Relaxed structures from a DFT study of these cases:
- the reaction O-H* + MoO2Cl2 → O-MoOCl2(OH)* at a full inhibitor layer of bis(dimethylamino)dimethylsilane (bound by SiMe2(NMe2)2 + H* → SiC4H12N* + C2H7N; 3.1 per nm²), less one molecule per cell, on amorphous Ta2O5 with 4.7 OH per nm²
- the reaction O-H* + MoO2Cl2 → O-MoO2Cl* + HCl at a full inhibitor layer of bis(dimethylamino)dimethylsilane (bound by SiMe2(NMe2)2 + H* → SiC4H12N* + C2H7N; 3.1 per nm²), less one molecule per cell, on amorphous Ta2O5 with 4.7 OH per nm²
- the reaction O-[C4H12NSi]* + MoO2Cl2 → O-MoO2Cl* + [C4H12NSi]Cl at a full inhibitor layer of bis(dimethylamino)dimethylsilane (bound by SiMe2(NMe2)2 + H* → SiC4H12N* + C2H7N; 3.1 per nm²), less one molecule per cell, on amorphous Ta2O5 with 4.7 OH per nm²
- the reaction O-[C4H12NSi]* + MoO2Cl2 → O-MoOCl2(O[C4H12NSi])* at a full inhibitor layer of bis(dimethylamino)dimethylsilane (bound by SiMe2(NMe2)2 + H* → SiC4H12N* + C2H7N; 3.1 per nm²) on amorphous Ta2O5 with 4.7 OH per nm²
- MoO2Cl2 adsorbed on a full inhibitor layer of bis(dimethylamino)dimethylsilane (bound by SiMe2(NMe2)2 + H* → SiC4H12N* + C2H7N; 3.1 per nm²), less one molecule per cell, on amorphous Ta2O5 with 4.7 OH per nm²
- the reaction O-H* + MoO2Cl2 → O-MoO2Cl* + HCl at a full inhibitor layer of bis(dimethylamino)dimethylsilane (bound by SiMe2(NMe2)2 + H* → SiC4H12N* + C2H7N; 3.1 per nm²) on amorphous Ta2O5 with 4.7 OH per nm²
- MoO2Cl2 adsorbed on a full inhibitor layer of bis(dimethylamino)dimethylsilane (bound by SiMe2(NMe2)2 + H* → SiC4H12N* + C2H7N; 3.1 per nm²) on amorphous Ta2O5 with 4.7 OH per nm²

They can include metastable forms and reference structures, such as a clean host or a free molecule. Learned potentials proposed many of the starting structures, and made any amorphous part.

A slab (C12Cl2H45MoN3O68Si3Ta24), relaxed in r2SCAN+rVV10 with the first 49 atoms held:
158
Lattice="11.1278 0 0 -0.443 11.4116 0 0 0 30" pbc="T T F"
H 3.724 9.519 6
H 2.882 7.387 6.176
O 2.842 9.295 6.318
O 2.924 6.495 6.567
H 0.595 9.244 6.573
H 1.854 0.684 7.546
O 0.745 9.534 7.479
H 6.773 5.905 7.679
O 9.882 7.999 7.74
O 7.698 6.181 7.752
O 4.599 10.291 7.785
O 2.536 0.328 8.125
O 4.84 5.154 8.054
Ta 2.679 9.712 8.248
Ta 3.183 6.081 8.387
O 7.596 0.341 8.471
O 9.711 10.951 8.577
H 5.228 4.593 8.747
O 1.61 5.16 8.701
O 10.525 2.332 8.774
O 10.202 5.142 8.752
Ta 9.133 6.652 8.841
O 3.209 7.957 8.753
Ta 5.841 0.005 9.033
O 1.934 2.64 8.963
Ta 10.502 9.309 9.037
O 4.866 1.625 9.154
Ta 9.224 1.087 9.33
Ta 0.371 3.85 9.551
O 7.918 2.576 9.663
O 1.227 9.525 9.707
Ta 3.028 1.444 9.814
O 8.508 8.423 9.819
O 3.427 10.754 9.916
O -0.254 7.551 10.129
O 3.652 5.793 10.381
O 8.093 5.995 10.474
O 5.946 4.169 10.618
O 5.814 10.594 10.649
Ta 7.89 4.029 10.814
O 9.86 3.814 10.904
O 9.649 0.663 11.041
O 5.704 8.032 10.97
O 10.435 9.963 11.014
O 1.763 1.004 11.234
O 3.557 2.826 11.165
O 1.224 3.877 11.188
Ta 7.494 7.897 11.373
O 2.809 8.551 11.393
Ta 4.327 4.617 11.555
Ta 0.806 8.435 11.554
Ta 4.375 9.5 11.606
Ta 0.226 0 12.213
O -0.042 2.027 12.536
O 1.296 6.795 12.468
O 7.705 9.4 12.473
O 3.78 11.159 12.538
O 8.009 3.54 12.594
Ta 1.953 2.713 12.711
O 10.251 8.083 12.733
O 1.011 10.001 12.707
O 5.373 5.554 12.856
Ta 10.057 3.598 12.968
O 2.927 4.601 12.97
O 10.002 5.438 12.986
O 7.719 6.822 12.987
O 4.782 8.907 13.348
O 3.559 2.25 13.665
O 9.699 11.101 13.684
O 1.596 0.868 13.788
O 0.786 3.899 13.832
Ta 3.437 0.333 14.086
Ta 1.762 5.855 14.057
Ta 9.655 7.008 14.099
Ta 8.18 10.182 14.171
O 6.731 11.371 14.181
Ta 6.516 5.927 14.302
O 3.034 7.066 14.586
O 9.422 3.126 14.731
O 8.656 8.481 14.936
O 0.148 6.654 14.965
O 2.893 10.021 14.998
O 8.339 5.646 15.138
O 6.268 4.234 15.171
Ta 4.157 8.604 15.206
O 5.667 7.152 15.309
O 4.766 0.791 15.467
Ta 7.974 3.652 15.807
O 2.162 4.888 15.828
H 1.672 4.064 15.909
O 5.505 9.747 15.916
H -0.088 11.249 15.942
Ta 6.449 0.189 16.026
O 7.338 1.969 16.2
H -0.097 9.497 16.161
O 8.059 10.779 16.188
C -0.266 10.45 16.669
O 3.616 8.113 17.027
H 2.798 5.379 17.087
H 7.227 8.538 17.068
H 5.198 5.968 17.242
H 4.753 4.256 17.38
H 0.499 10.549 17.444
Si 9.162 10.637 17.414
O 8.412 4.17 17.586
H 8.975 4.94 17.737
H 0.674 7.295 17.744
H 3.492 1.589 17.779
H 10.019 1.616 17.837
H 8.289 7.315 17.787
O 6.224 0.186 17.942
C 4.704 5.229 17.871
N 3.278 5.609 18.04
C 7.754 8.262 17.977
Si 3.061 7.417 18.349
H 2.748 11.338 18.261
C 9.61 0.79 18.426
N 8.656 9.309 18.404
C 3.547 0.895 18.623
C 1.254 7.684 18.585
H 1.068 8.758 18.642
H 8.603 1.07 18.738
H 2.791 3.691 18.759
H 5.191 5.178 18.843
H 7.009 8.067 18.762
H 6.292 3.02 18.893
C 2.611 4.733 19.028
H 1.54 4.928 19.02
Si 5.319 0.738 19.18
H 10.233 0.687 19.318
O 10.238 5.432 19.269
H 2.864 1.246 19.4
H 0.885 7.236 19.509
H 9.848 8.063 19.617
C 6.031 2.377 19.736
C 9.293 9.013 19.661
H 5.073 7.417 19.784
C 4.054 7.801 19.859
H 10.005 9.793 19.943
H 6.89 10.374 19.882
H 3.015 4.916 20.025
H 4.134 8.891 19.954
H 6.951 2.207 20.303
H 5.341 2.923 20.387
H 8.556 8.92 20.471
N 4.971 10.982 20.455
Mo 9.518 5.21 20.778
Cl 7.361 5.843 20.776
H 3.597 7.405 20.769
C 6.279 10.449 20.783
H 6.181 9.443 21.213
H 3.572 0.058 21.336
Cl 9.718 3.064 21.409
H 6.817 11.068 21.521
C 4.117 11.102 21.618
O 10.378 6.16 21.86
H 3.984 10.123 22.094
H 4.973 0.369 22.383
